Relaxed structures from a DFT study of randomly placed Al atoms on Rh sites in RhAl (Pm-3m); 2.8 per 100 lattice sites, or 6% of the Rh sites

They can include metastable forms, forms that only their symmetry keeps from distorting, and reference structures, such as a clean host or a free molecule. Many lattices were held, and may come from another functional. Learned potentials proposed many of the starting structures, and made any amorphous part.

A periodic cell (112 Al and 100 Rh atoms), relaxed in PBEsol with the lattice free:
212
Lattice="-0.0018 -11.9337 5.9657 2.9889 -5.9688 -11.9361 14.9142 2.9829 2.9771" pbc="T T T"
Al 4.527 -7.406 -10.481
Al 2.981 -8.964 -9.01
Rh 2.958 -5.995 -8.974
Rh 11.893 -5.973 -8.954
Rh 6.006 -5.948 -8.961
Al 8.99 -5.933 -8.975
Rh 5.923 -8.946 -8.928
Al 4.407 -13.458 -7.523
Al 4.466 -10.492 -7.467
Al 7.528 -10.428 -7.547
Al 10.438 -10.446 -7.461
Al 13.433 -7.455 -7.467
Al 4.46 -7.369 -7.475
Al 7.466 -7.449 -7.487
Al 4.472 -4.493 -7.459
Al 13.436 -4.485 -7.466
Al 16.352 -4.418 -7.51
Al 10.485 -7.514 -7.424
Al 7.41 -4.447 -7.411
Al 10.513 -4.444 -7.414
Rh 2.976 -14.923 -5.973
Rh 5.952 -14.804 -5.975
Rh 2.998 -11.952 -5.958
Al 6.021 -11.998 -5.953
Rh 8.902 -11.949 -5.976
Rh 11.941 -11.929 -5.977
Rh 11.954 -8.967 -5.963
Rh 14.914 -8.962 -5.97
Rh 3.033 -8.95 -5.987
Rh 8.905 -8.949 -5.973
Rh 17.885 -8.911 -5.987
Rh 2.936 -5.954 -5.957
Rh 8.964 -5.961 -6.02
Rh 11.935 -5.987 -5.976
Rh 14.975 -5.98 -5.981
Rh 2.979 -2.99 -5.981
Rh 5.956 -2.977 -5.958
Rh 8.965 -2.994 -5.972
Rh 11.946 -2.975 -5.961
Al 5.953 -8.934 -5.931
Rh 5.983 -6.019 -5.95
Rh 14.898 -2.98 -5.936
Al 4.471 -16.406 -4.477
Al 7.41 -16.367 -4.53
Al 10.444 -13.422 -4.48
Al 13.43 -13.412 -4.488
Al 13.429 -10.453 -4.478
Al 10.441 -10.444 -4.494
Al 16.407 -10.443 -4.485
Al 10.44 -7.461 -4.488
Al 13.437 -7.459 -4.48
Al 4.484 -4.478 -4.475
Al 7.462 -4.475 -4.472
Al 10.448 -4.477 -4.473
Al 13.399 -4.527 -4.524
Al 16.405 -4.477 -4.47
Al 10.446 -1.493 -4.465
Al 16.432 -1.473 -4.525
Al 13.389 -1.441 -4.521
Al 4.412 -13.461 -4.427
Al 7.541 -13.493 -4.4
Al 4.397 -10.462 -4.417
Al 7.544 -10.448 -4.407
Al 16.369 -7.496 -4.423
Al 4.411 -7.4 -4.428
Al 7.529 -7.396 -4.432
Al 1.535 -4.429 -4.431
Rh 5.967 -8.953 -3.057
Rh 8.972 -15.012 -2.968
Rh 2.974 -14.917 -2.981
Rh 5.958 -14.917 -2.977
Rh 11.949 -14.911 -2.991
Rh 14.907 -14.91 -3.018
Rh 5.974 -11.952 -3.04
Rh 2.962 -11.938 -2.961
Rh 8.973 -11.942 -2.968
Rh 11.933 -11.936 -2.994
Rh 14.915 -11.942 -2.994
Rh 11.932 -8.954 -2.991
Rh 14.892 -8.971 -2.979
Rh 8.968 -8.931 -2.975
Rh 2.977 -5.951 -2.965
Rh 5.976 -5.968 -2.98
Rh 11.929 -5.977 -2.992
Rh 8.967 -5.945 -2.965
Rh 14.903 -5.935 -2.982
Rh 2.983 -2.971 -2.974
Rh 8.959 -2.988 -2.986
Rh 11.998 -2.984 -2.986
Al 14.88 -2.963 -2.952
Rh 5.963 -2.932 -2.989
Rh 2.979 -8.954 -2.946
Al 4.485 -13.412 -1.489
Al 7.455 -13.423 -1.494
Al 10.447 -13.438 -1.501
Al 13.431 -13.429 -1.5
Al 16.395 -13.428 -1.503
Al 4.498 -10.456 -1.494
Al 1.479 -10.444 -1.484
Al 7.444 -10.449 -1.503
Al 10.447 -10.436 -1.502
Al 13.417 -10.448 -1.497
Al 16.398 -10.442 -1.503
Al 4.492 -7.468 -1.501
Al 7.454 -7.462 -1.499
Al 10.454 -7.451 -1.496
Al 13.425 -7.465 -1.501
Al 16.401 -7.457 -1.508
Al 1.471 -7.447 -1.498
Al 1.465 -4.474 -1.492
Al 4.49 -4.472 -1.503
Al 7.452 -4.471 -1.499
Al 10.46 -4.471 -1.501
Al 16.447 -4.526 -1.468
Al 1.482 -1.486 -1.494
Al 4.45 -1.515 -1.452
Al 7.492 -1.523 -1.46
Al 10.448 -1.493 -1.511
Al 13.377 -4.528 -1.45
Al 13.37 -1.437 -1.441
Rh 14.909 -2.982 -0.065
Rh 2.972 -11.935 -0.005
Rh 8.958 -11.939 -0.014
Rh 11.92 -11.924 -0.017
Rh 14.912 -11.926 -0.015
Rh 11.934 -8.953 -0.006
Rh 14.91 -8.954 -0.005
Rh 2.971 -8.94 -0.011
Rh 5.969 -8.949 -0.013
Rh 8.963 -8.94 -0.022
Rh 2.994 -5.981 -0.023
Rh 5.967 -5.97 -0.007
Rh 8.949 -5.971 0
Rh 11.923 -5.983 0.009
Rh 14.913 -5.976 -0.001
Rh 2.97 -3.008 -0.016
Rh 5.968 -2.988 -0.003
Rh 8.973 -3.006 -0.01
Rh 11.928 -2.984 0.004
Rh 2.982 0.017 -0.018
Rh 5.968 0.007 0.005
Rh 8.966 -0.002 -0.008
Rh 11.921 0.015 0.011
Rh 14.911 0.009 0.003
Rh 5.968 -11.927 0.059
Al 7.505 -13.467 1.449
Al 4.42 -10.399 1.441
Al 7.52 -10.406 1.433
Al 7.506 -1.526 1.438
Al 4.423 -13.459 1.454
Al 1.485 -13.421 1.492
Al 1.488 -10.451 1.493
Al 16.388 -10.451 1.495
Al 10.44 -10.448 1.489
Al 13.43 -10.445 1.49
Al 1.488 -7.453 1.492
Al 4.478 -7.461 1.487
Al 7.459 -7.468 1.486
Al 10.438 -7.466 1.492
Al 13.425 -7.463 1.487
Al 1.553 -4.54 1.457
Al 4.475 -4.473 1.497
Al 7.459 -4.477 1.488
Al 10.437 -4.492 1.488
Al 13.43 -4.474 1.48
Al 4.437 -1.528 1.461
Al 10.439 -1.487 1.495
Al 13.435 -1.489 1.489
Al 10.434 1.492 1.496
Al 13.43 1.49 1.491
Rh 14.917 -11.989 2.978
Rh 3.025 -11.927 2.981
Al 5.967 -11.918 2.962
Rh 8.909 -11.938 2.974
Rh 11.934 -11.927 2.977
Rh 5.983 -9.043 2.96
Rh 11.936 -8.955 2.972
Rh 2.97 -8.948 2.974
Rh 8.96 -8.947 2.975
Rh 14.91 -8.95 2.978
Rh 2.999 -5.987 3.021
Rh 5.987 -5.977 2.959
Rh 8.947 -5.97 2.982
Rh 11.933 -5.969 2.976
Rh 14.91 -5.964 2.978
Rh 8.962 -2.993 2.98
Rh 11.921 -2.999 2.963
Rh 14.912 -2.989 2.971
Rh 5.995 -2.922 2.964
Rh 11.932 0.001 2.972
Rh 14.918 0 3.051
Al 4.55 -7.518 4.393
Al 13.365 -1.547 4.418
Al 1.49 -10.44 4.468
Al 4.432 -10.397 4.515
Al 7.502 -10.413 4.51
Al 10.441 -10.444 4.458
Al 13.426 -10.442 4.464
Al 7.455 -7.456 4.465
Al 10.45 -7.451 4.461
Al 13.414 -7.467 4.462
Al 10.443 -4.482 4.47
Al 13.422 -4.479 4.47
Rh 14.898 -5.991 5.943
Rh 11.925 -8.95 5.952
Rh 14.903 -8.957 5.955
Rh 5.976 -8.947 5.963
Rh 8.972 -8.922 5.957
Rh 11.935 -5.968 5.958
Al 7.515 -10.401 7.402
Al 13.417 -7.461 7.444
Rh 14.909 -8.94 8.931

A periodic cell (112 Al and 100 Rh atoms), relaxed in PBEsol with the lattice free:
212
Lattice="-2.9829 11.9546 5.9644 2.9861 -5.9784 11.9326 14.8848 2.9782 0.0061" pbc="T T T"
Al 1.482 1.499 1.493
Al 4.476 1.503 1.494
Al 7.435 1.487 1.51
Al 10.396 1.522 1.453
Al 7.481 4.424 1.451
Al 10.42 4.483 1.51
Al 13.4 4.475 1.503
Al 0.008 5.944 2.949
Rh 2.989 0.015 2.997
Rh 5.955 -0.01 2.988
Rh 0.001 3.048 2.98
Rh 2.984 2.978 2.994
Rh 5.956 3.036 2.994
Rh 8.925 2.984 2.987
Rh 11.891 2.968 3.005
Rh 14.891 2.994 2.999
Rh 2.962 5.967 2.986
Al 5.965 5.965 2.976
Rh 8.873 5.971 2.992
Rh 11.904 5.97 2.991
Al 10.383 10.412 4.439
Al 1.487 -1.503 4.468
Al 4.476 -1.503 4.474
Al 1.476 1.507 4.466
Al 4.478 1.502 4.473
Al 7.438 1.488 4.46
Al 10.38 1.548 4.516
Al 13.456 1.535 4.509
Al 1.529 4.444 4.518
Al 4.424 4.446 4.516
Al 7.482 4.434 4.527
Al 10.413 4.487 4.476
Al 13.401 4.481 4.472
Al 13.352 7.422 4.526
Al -1.494 7.473 4.48
Al 1.509 7.507 4.516
Al 4.416 7.494 4.5
Al 7.48 7.505 4.519
Al 10.422 7.462 4.472
Al 7.443 10.457 4.476
Rh 2.965 0.013 5.948
Rh 5.949 0.012 5.948
Rh 8.939 0.013 5.945
Rh 11.936 0.005 5.873
Rh 0.004 5.969 5.927
Rh 5.953 5.97 5.913
Rh 14.897 -0.009 5.985
Rh -0.002 2.982 5.973
Rh 2.979 2.967 6
Rh 5.956 2.98 5.985
Rh 8.931 2.985 6.002
Rh 11.913 2.984 5.981
Rh 14.899 2.989 5.986
Rh 11.895 5.947 5.981
Rh 2.974 5.977 5.977
Rh 8.933 5.969 5.98
Rh -0.055 8.974 5.979
Rh 2.98 8.981 5.983
Rh 5.946 8.952 5.956
Rh 8.94 8.952 5.971
Rh 11.913 8.976 5.969
Rh -0.006 11.942 5.982
Rh 2.983 11.93 5.993
Rh 5.961 11.932 5.978
Rh 8.974 11.945 6.007
Al 11.879 11.989 5.997
Rh 11.892 14.863 5.979
Al 4.42 -1.445 7.403
Al 7.44 -1.435 7.398
Al 10.489 -1.431 7.397
Al 7.414 10.406 7.416
Al 1.496 -1.501 7.464
Al 1.488 1.494 7.469
Al 4.479 1.485 7.474
Al 7.441 1.481 7.476
Al 10.432 1.478 7.465
Al 13.398 1.481 7.458
Al 1.482 4.489 7.46
Al 4.473 4.489 7.463
Al 7.431 4.491 7.466
Al 10.418 4.468 7.471
Al 13.4 4.47 7.464
Al -1.449 7.428 7.493
Al 1.48 7.471 7.453
Al 4.471 7.46 7.455
Al 7.439 7.46 7.461
Al 10.42 7.462 7.464
Al 13.4 7.464 7.454
Al 10.422 10.373 7.471
Al -1.45 10.497 7.521
Al 1.481 10.452 7.466
Al 4.475 10.459 7.477
Al 10.381 13.521 7.492
Rh 3.044 -2.986 8.947
Al 8.979 -2.982 8.942
Rh 2.973 0.002 8.944
Rh 8.951 -0.05 8.937
Rh 0.001 2.987 8.941
Rh 2.978 5.975 8.947
Rh 11.908 5.961 8.948
Rh 2.982 8.956 8.945
Rh 5.942 8.95 8.946
Rh 6.016 11.948 8.945
Rh 11.872 11.94 8.914
Al 5.927 -2.993 8.968
Rh 5.944 -0.053 8.953
Rh 11.918 0.003 8.952
Rh 14.888 -0.011 8.956
Rh 2.981 2.984 8.954
Rh 5.958 2.993 8.953
Rh 8.931 2.979 8.954
Rh 11.916 2.975 8.953
Rh 14.894 2.974 8.955
Rh 0.013 5.967 8.968
Rh 5.954 5.979 8.953
Rh 8.932 5.968 8.951
Rh 11.919 8.937 8.961
Rh 0.013 8.962 8.958
Rh 8.918 8.989 8.966
Al 8.915 11.931 8.983
Al 1.498 -1.493 10.437
Al 13.393 -1.51 10.429
Al 16.385 -1.504 10.441
Al 1.498 1.488 10.445
Al 4.464 1.489 10.439
Al 7.455 1.478 10.431
Al 10.414 1.482 10.441
Al 13.405 1.488 10.443
Al 1.49 4.474 10.435
Al 4.461 4.485 10.431
Al 7.454 4.478 10.429
Al 10.43 4.467 10.432
Al 13.404 4.475 10.433
Al 1.496 7.474 10.44
Al 4.464 7.478 10.447
Al 7.439 7.464 10.441
Al 10.419 7.46 10.436
Al 13.388 7.456 10.434
Al 4.464 10.449 10.438
Al 13.39 10.458 10.438
Al 4.406 -4.549 10.494
Al 4.401 -1.426 10.498
Al 7.468 -1.423 10.505
Al 10.465 -1.431 10.495
Al 7.382 10.387 10.487
Al 10.479 10.403 10.478
Rh 5.948 -3.015 11.842
Rh 2.971 -2.994 11.928
Rh 8.956 -3.002 11.88
Rh 11.923 -3.002 11.913
Rh 14.879 -2.982 11.924
Rh 5.951 0.016 11.943
Rh 14.881 -0.023 11.924
Rh 2.975 2.997 11.929
Rh 5.959 3.009 11.908
Rh 8.938 2.987 11.924
Rh 11.928 2.994 11.922
Rh 14.885 2.983 11.928
Rh -0.018 5.96 11.921
Rh 2.967 5.961 11.914
Rh 5.965 5.954 11.921
Rh 8.952 5.951 11.917
Rh 11.912 5.964 11.926
Rh 14.873 5.978 11.915
Rh 8.939 8.948 11.938
Rh -0.009 8.965 11.924
Rh 2.962 0.018 12.016
Rh 8.95 0.012 12.015
Rh 11.938 0.008 11.952
Rh 5.956 8.948 12.003
Rh 11.916 8.944 11.95
Rh 2.961 8.963 11.976
Al 4.532 -1.556 13.378
Al 7.407 -1.553 13.384
Al 16.323 1.435 13.382
Al 4.508 1.541 13.393
Al 7.403 1.529 13.397
Al 10.469 1.538 13.384
Al 13.408 1.493 13.446
Al 1.435 1.555 13.397
Al 1.493 4.477 13.433
Al 4.46 4.487 13.44
Al 7.451 4.472 13.436
Al 10.418 4.469 13.427
Al 13.409 4.475 13.432
Al 1.437 7.422 13.368
Al 4.468 7.406 13.365
Al 7.497 7.404 13.375
Al 13.403 7.448 13.43
Al 10.418 7.465 13.428
Al 10.406 10.458 13.422
Al 13.4 10.457 13.433
Rh 2.986 2.946 14.913
Rh 8.931 2.932 14.914
Rh 5.952 2.989 14.917
Rh 11.902 2.979 14.906
Rh 14.938 2.973 14.913
Rh -0.005 5.977 14.905
Rh 5.976 6.006 14.917
Rh 8.947 5.97 14.917
Rh 11.904 5.966 14.902
Rh 2.979 6.05 14.903
Rh 8.858 8.969 14.912
Rh 11.892 8.969 14.9
Rh 14.877 5.976 14.969
Al 1.55 4.517 16.349
Al 4.462 4.479 16.401
Al 7.451 4.473 16.396
Al 10.431 7.453 16.401
Al 13.339 7.502 16.365
Al 4.49 7.395 16.463
Al 7.492 7.406 16.455

A periodic cell (112 Al and 100 Rh atoms), relaxed in PBEsol with the lattice free:
212
Lattice="0.0046 -5.9659 11.9451 -8.9467 8.9372 5.9634 -11.9356 -8.9404 -2.9866" pbc="T T T"
Al -10.477 -7.504 -1.459
Al -13.433 -7.447 -1.495
Rh -8.95 -5.96 -0.076
Rh -11.936 -8.942 -0.001
Rh -14.924 -5.959 0
Rh -11.942 -5.958 0.006
Rh -8.951 -2.978 0.017
Rh -5.951 -2.967 0.017
Rh -0.015 -0.013 0.009
Al -13.441 -7.456 1.492
Al -10.428 -7.455 1.485
Al -16.418 -4.465 1.478
Al -13.425 -4.457 1.488
Al -10.438 -4.466 1.484
Al -7.462 -4.475 1.483
Al -4.461 -4.458 1.492
Al -16.368 -1.527 1.538
Al -13.421 -1.486 1.492
Al -10.447 -1.495 1.497
Al -7.457 -1.491 1.494
Al -4.465 -1.49 1.498
Al -1.5 -1.497 1.494
Al -4.477 1.491 1.49
Rh -17.898 0.041 2.932
Rh -11.931 -8.934 2.97
Rh -8.949 -8.945 3.042
Rh -14.932 -5.959 2.963
Rh -8.936 -5.972 2.959
Rh -5.966 -5.961 2.955
Rh -11.934 -5.942 2.951
Rh -17.9 -2.994 2.988
Rh -14.912 -2.992 2.997
Rh -11.93 -2.98 3.037
Rh -8.943 -2.985 2.984
Rh -5.972 -2.983 2.98
Rh -2.988 -2.979 3.043
Rh -14.912 0.003 2.974
Rh -11.928 0.008 2.977
Rh -8.939 0.011 2.971
Rh -5.977 0.006 2.97
Rh -2.985 0.004 2.968
Rh -8.943 2.981 2.98
Rh -5.967 2.981 2.979
Al -10.478 -10.481 4.436
Al -13.389 -7.422 4.436
Al -10.492 -7.413 4.439
Al -7.411 -7.405 4.431
Al -13.468 -4.521 4.448
Al -10.387 -4.52 4.442
Al -4.52 -4.515 4.434
Al -13.457 -1.452 4.436
Al -10.396 -1.45 4.433
Al -4.513 -1.449 4.444
Al -1.468 -1.441 4.439
Al -13.362 -10.414 4.492
Al -16.4 -4.469 4.488
Al -7.469 -4.469 4.493
Al -19.38 -1.492 4.464
Al -16.414 -1.494 4.474
Al -7.46 -1.506 4.487
Al -16.364 1.438 4.506
Al -13.408 1.49 4.479
Al -10.441 1.49 4.48
Al -7.459 1.492 4.472
Al -4.472 1.479 4.472
Al -13.413 4.467 4.47
Al -10.442 4.466 4.471
Al -7.456 4.474 4.461
Rh -0.08 -2.995 5.935
Rh -5.978 2.99 5.942
Rh -11.942 -11.934 5.97
Al -14.938 -8.92 5.992
Rh -11.929 -8.926 5.967
Al -8.942 -8.93 5.959
Rh -14.928 -6.035 5.962
Rh -8.935 -6.041 5.979
Rh -5.964 -5.963 5.974
Rh -11.927 -5.904 5.967
Rh -17.902 -2.984 5.959
Rh -14.857 -2.978 5.968
Al -11.917 -2.995 5.967
Rh -9.008 -2.977 5.969
Rh -5.928 -2.999 5.958
Al -2.971 -2.998 5.968
Rh -11.923 -0.05 5.966
Rh -17.897 -0.013 5.966
Rh -14.905 -0.005 5.976
Rh -8.941 0.009 5.967
Rh -5.978 -0.001 5.958
Rh -2.991 -0.036 6
Rh -14.901 2.98 5.97
Rh -11.925 2.985 5.967
Rh -8.95 2.981 5.964
Rh -8.961 5.941 5.976
Rh -11.927 5.965 5.962
Al -10.51 -10.43 7.449
Al -16.402 -4.476 7.445
Al -7.465 -4.467 7.447
Al -16.419 1.475 7.441
Al -13.41 1.483 7.447
Al -4.519 1.526 7.404
Al -13.384 -10.492 7.494
Al -4.467 -7.461 7.453
Al -16.475 -7.39 7.516
Al -13.365 -7.411 7.492
Al -10.476 -7.422 7.51
Al -7.412 -7.421 7.523
Al -13.463 -4.526 7.486
Al -10.384 -4.52 7.5
Al -4.512 -4.512 7.516
Al -1.454 -4.531 7.527
Al -19.385 -1.497 7.462
Al -16.408 -1.496 7.451
Al -13.447 -1.453 7.498
Al -7.454 -1.499 7.456
Al -4.546 -1.499 7.46
Al -10.393 -1.449 7.503
Al -10.441 1.484 7.451
Al -7.446 1.479 7.457
Al -10.449 4.468 7.464
Al -7.457 4.466 7.457
Rh -14.908 -8.965 8.869
Rh -8.94 -8.997 8.928
Rh -17.888 -2.986 8.926
Rh -14.886 -2.986 8.931
Rh -11.92 -2.984 8.899
Rh -2.985 -2.957 8.922
Rh -11.929 2.97 8.942
Rh -8.931 2.961 8.935
Rh -5.969 2.989 8.942
Rh -8.949 5.955 8.938
Rh -11.895 -11.938 8.996
Al -8.949 -11.916 8.978
Rh -11.938 -8.939 8.962
Rh -5.945 -8.939 8.969
Rh -17.912 -5.952 9.038
Rh -14.919 -5.975 8.962
Rh -8.933 -5.969 8.981
Rh -5.967 -5.967 8.988
Rh -2.991 -5.985 8.963
Rh -11.923 -5.944 8.99
Rh -8.937 -2.979 8.959
Rh -5.976 -2.994 8.962
Rh -14.918 0.007 8.95
Rh -11.931 0.004 8.958
Rh -8.934 0.01 8.964
Rh -5.916 0.012 8.969
Al -13.433 -10.43 10.446
Al -16.345 -7.52 10.401
Al -13.426 -7.46 10.45
Al -1.499 -4.477 10.448
Al -19.429 -4.416 10.405
Al -16.371 -4.426 10.417
Al -16.368 -1.542 10.404
Al -13.41 -1.495 10.445
Al -10.45 -1.508 10.437
Al -7.453 -1.491 10.441
Al -10.398 4.408 10.387
Al -7.449 4.462 10.446
Al -10.484 -10.381 10.493
Al -7.406 -10.384 10.493
Al -10.425 -7.464 10.45
Al -7.462 -7.472 10.46
Al -4.467 -7.457 10.454
Al -13.414 -4.472 10.457
Al -10.435 -4.462 10.457
Al -7.457 -4.473 10.458
Al -4.46 -4.468 10.452
Al -4.517 -1.554 10.486
Al -13.411 1.484 10.452
Al -10.446 1.487 10.45
Al -7.444 1.494 10.452
Rh -14.907 -8.954 11.948
Al -17.901 -5.994 11.919
Rh -14.947 -5.983 11.929
Rh -11.918 -5.966 11.947
Rh -8.939 -5.97 11.946
Rh -5.959 -5.966 11.947
Rh -2.981 -5.964 11.94
Rh -14.889 -2.982 11.928
Rh -11.927 -2.991 11.949
Rh -8.951 -2.985 11.942
Rh -14.95 0.011 11.924
Rh -11.923 -0.014 11.933
Rh -8.959 -0.024 11.923
Rh -5.967 -0.013 11.947
Rh -11.934 3.031 11.94
Rh -8.95 2.964 11.928
Rh -11.943 -8.931 11.954
Rh -17.895 -2.972 11.959
Rh -5.981 -2.995 11.959
Rh -2.989 -2.989 11.959
Al -19.453 -4.478 13.421
Al -16.341 -4.467 13.411
Al -13.418 -4.478 13.43
Al -10.436 -4.475 13.433
Al -7.458 -4.472 13.43
Al -16.325 -1.5 13.424
Al -13.416 -1.496 13.43
Al -10.439 -1.501 13.432
Al -7.451 -1.492 13.441
Al -4.471 -1.488 13.441
Al -7.511 1.429 13.382
Al -10.448 1.482 13.423
Rh -14.93 -2.989 14.946
Rh -11.918 -2.989 14.933
Rh -11.926 -0.015 14.916
Rh -8.953 -0.017 14.925
Rh -5.961 0.06 14.932
Rh -8.897 2.94 14.926
Al -10.437 1.483 16.409
Al -7.49 1.439 16.476
